Relaxed structures from a DFT study of Li on Rh's site in Rh (Fm-3m)

They can include metastable forms and reference structures, such as a clean host or a free molecule. Learned potentials proposed many of the starting structures, and made any amorphous part.

A periodic cell (LiRh215), relaxed in r2SCAN:
216
Lattice="0 11.4064 11.4064 11.4064 0 11.4064 11.4064 11.4064 0" pbc="T T T"
Li 0 0 0
Rh 1.892 1.892 0
Rh 3.808 3.808 0
Rh 5.703 5.703 0
Rh 7.599 7.599 0
Rh 9.514 9.514 0
Rh 1.892 0 1.892
Rh 0 1.892 1.892
Rh 3.798 1.901 1.901
Rh 1.901 3.798 1.901
Rh 5.704 3.802 1.902
Rh 3.802 5.704 1.902
Rh 7.604 5.702 1.902
Rh 5.702 7.604 1.902
Rh 9.506 7.608 1.901
Rh 7.608 9.506 1.901
Rh 11.406 9.514 1.892
Rh 9.514 11.406 1.892
Rh 3.808 0 3.808
Rh 1.901 1.901 3.798
Rh 5.704 1.902 3.802
Rh 0 3.808 3.808
Rh 3.8 3.8 3.8
Rh 7.604 3.802 3.802
Rh 1.902 5.704 3.802
Rh 5.703 5.703 3.803
Rh 9.504 5.702 3.802
Rh 3.802 7.604 3.802
Rh 7.607 7.607 3.8
Rh 11.406 7.599 3.808
Rh 5.702 9.504 3.802
Rh 9.506 9.506 3.798
Rh 7.599 11.406 3.808
Rh 11.406 11.406 3.782
Rh 5.703 0 5.703
Rh 3.802 1.902 5.704
Rh 7.604 1.902 5.702
Rh 1.902 3.802 5.704
Rh 5.703 3.803 5.703
Rh 9.504 3.802 5.702
Rh 0 5.703 5.703
Rh 3.803 5.703 5.703
Rh 7.604 5.703 5.703
Rh 11.406 5.703 5.703
Rh 1.902 7.604 5.702
Rh 5.703 7.604 5.703
Rh 9.504 7.604 5.704
Rh 13.309 7.604 5.704
Rh 3.802 9.504 5.702
Rh 7.604 9.504 5.704
Rh 11.406 9.506 5.7
Rh 15.209 9.504 5.704
Rh 5.703 11.406 5.703
Rh 9.506 11.406 5.7
Rh 13.307 11.406 5.7
Rh 7.604 13.309 5.704
Rh 11.406 13.307 5.7
Rh 9.504 15.209 5.704
Rh 7.599 0 7.599
Rh 5.702 1.902 7.604
Rh 9.506 1.901 7.608
Rh 3.802 3.802 7.604
Rh 7.607 3.8 7.607
Rh 11.406 3.808 7.599
Rh 1.902 5.702 7.604
Rh 5.703 5.703 7.604
Rh 9.504 5.704 7.604
Rh 13.309 5.704 7.604
Rh 0 7.599 7.599
Rh 3.8 7.607 7.607
Rh 7.604 7.604 7.604
Rh 11.406 7.606 7.606
Rh 15.209 7.604 7.604
Rh 1.901 9.506 7.608
Rh 5.704 9.504 7.604
Rh 9.506 9.506 7.604
Rh 13.307 9.506 7.604
Rh 17.108 9.504 7.604
Rh 3.808 11.406 7.599
Rh 7.606 11.406 7.606
Rh 11.406 11.406 7.603
Rh 15.207 11.406 7.606
Rh 5.704 13.309 7.604
Rh 9.506 13.307 7.604
Rh 13.307 13.307 7.604
Rh 7.604 15.209 7.604
Rh 11.406 15.207 7.606
Rh 9.504 17.108 7.604
Rh 9.514 0 9.514
Rh 7.608 1.901 9.506
Rh 11.406 1.892 9.514
Rh 5.702 3.802 9.504
Rh 9.506 3.798 9.506
Rh 3.802 5.702 9.504
Rh 7.604 5.704 9.504
Rh 11.406 5.7 9.506
Rh 15.209 5.704 9.504
Rh 1.901 7.608 9.506
Rh 5.704 7.604 9.504
Rh 9.506 7.604 9.506
Rh 13.307 7.604 9.506
Rh 17.108 7.604 9.504
Rh 0 9.514 9.514
Rh 3.798 9.506 9.506
Rh 7.604 9.506 9.506
Rh 11.406 9.505 9.505
Rh 15.209 9.506 9.506
Rh 1.892 11.406 9.514
Rh 5.7 11.406 9.506
Rh 9.505 11.406 9.505
Rh 13.308 11.406 9.505
Rh 17.113 11.406 9.506
Rh 7.604 13.307 9.506
Rh 11.406 13.308 9.505
Rh 15.209 13.307 9.506
Rh 5.704 15.209 9.504
Rh 9.506 15.209 9.506
Rh 13.307 15.209 9.506
Rh 7.604 17.108 9.504
Rh 11.406 17.113 9.506
Rh 9.514 1.892 11.406
Rh 7.599 3.808 11.406
Rh 11.406 3.782 11.406
Rh 5.703 5.703 11.406
Rh 9.506 5.7 11.406
Rh 13.307 5.7 11.406
Rh 3.808 7.599 11.406
Rh 7.606 7.606 11.406
Rh 11.406 7.603 11.406
Rh 15.207 7.606 11.406
Rh 1.892 9.514 11.406
Rh 5.7 9.506 11.406
Rh 9.505 9.505 11.406
Rh 13.308 9.505 11.406
Rh 17.113 9.506 11.406
Rh 3.782 11.406 11.406
Rh 7.603 11.406 11.406
Rh 11.406 11.406 11.406
Rh 15.209 11.406 11.406
Rh 19.031 11.406 11.406
Rh 5.7 13.307 11.406
Rh 9.505 13.308 11.406
Rh 13.308 13.308 11.406
Rh 17.113 13.307 11.406
Rh 7.606 15.207 11.406
Rh 11.406 15.209 11.406
Rh 15.207 15.207 11.406
Rh 9.506 17.113 11.406
Rh 13.307 17.113 11.406
Rh 11.406 19.031 11.406
Rh 7.604 5.704 13.309
Rh 11.406 5.7 13.307
Rh 5.704 7.604 13.309
Rh 9.506 7.604 13.307
Rh 13.307 7.604 13.307
Rh 7.604 9.506 13.307
Rh 11.406 9.505 13.308
Rh 15.209 9.506 13.307
Rh 5.7 11.406 13.307
Rh 9.505 11.406 13.308
Rh 13.308 11.406 13.308
Rh 17.113 11.406 13.307
Rh 7.604 13.307 13.307
Rh 11.406 13.308 13.308
Rh 15.209 13.307 13.307
Rh 19.015 13.307 13.307
Rh 9.506 15.209 13.307
Rh 13.307 15.209 13.307
Rh 17.108 15.209 13.309
Rh 20.912 15.205 13.307
Rh 11.406 17.113 13.307
Rh 15.209 17.108 13.309
Rh 13.307 19.015 13.307
Rh 15.205 20.912 13.307
Rh 9.504 5.704 15.209
Rh 7.604 7.604 15.209
Rh 11.406 7.606 15.207
Rh 5.704 9.504 15.209
Rh 9.506 9.506 15.209
Rh 13.307 9.506 15.209
Rh 7.606 11.406 15.207
Rh 11.406 11.406 15.209
Rh 15.207 11.406 15.207
Rh 9.506 13.307 15.209
Rh 13.307 13.307 15.209
Rh 17.108 13.309 15.209
Rh 20.912 13.307 15.205
Rh 11.406 15.207 15.207
Rh 15.209 15.209 15.209
Rh 19.013 15.206 15.206
Rh 13.309 17.108 15.209
Rh 17.11 17.11 15.209
Rh 15.206 19.013 15.206
Rh 13.307 20.912 15.205
Rh 9.504 7.604 17.108
Rh 7.604 9.504 17.108
Rh 11.406 9.506 17.113
Rh 9.506 11.406 17.113
Rh 13.307 11.406 17.113
Rh 11.406 13.307 17.113
Rh 15.209 13.309 17.108
Rh 13.309 15.209 17.108
Rh 17.11 15.209 17.11
Rh 15.209 17.11 17.11
Rh 19.01 17.11 17.11
Rh 17.11 19.01 17.11
Rh 11.406 11.406 19.031
Rh 13.307 13.307 19.015
Rh 15.206 15.206 19.013
Rh 17.11 17.11 19.01
Rh 19.013 19.013 19.013
Rh 20.912 20.912 19.015
Rh 15.205 13.307 20.912
Rh 13.307 15.205 20.912
Rh 20.912 19.015 20.912
Rh 19.015 20.912 20.912
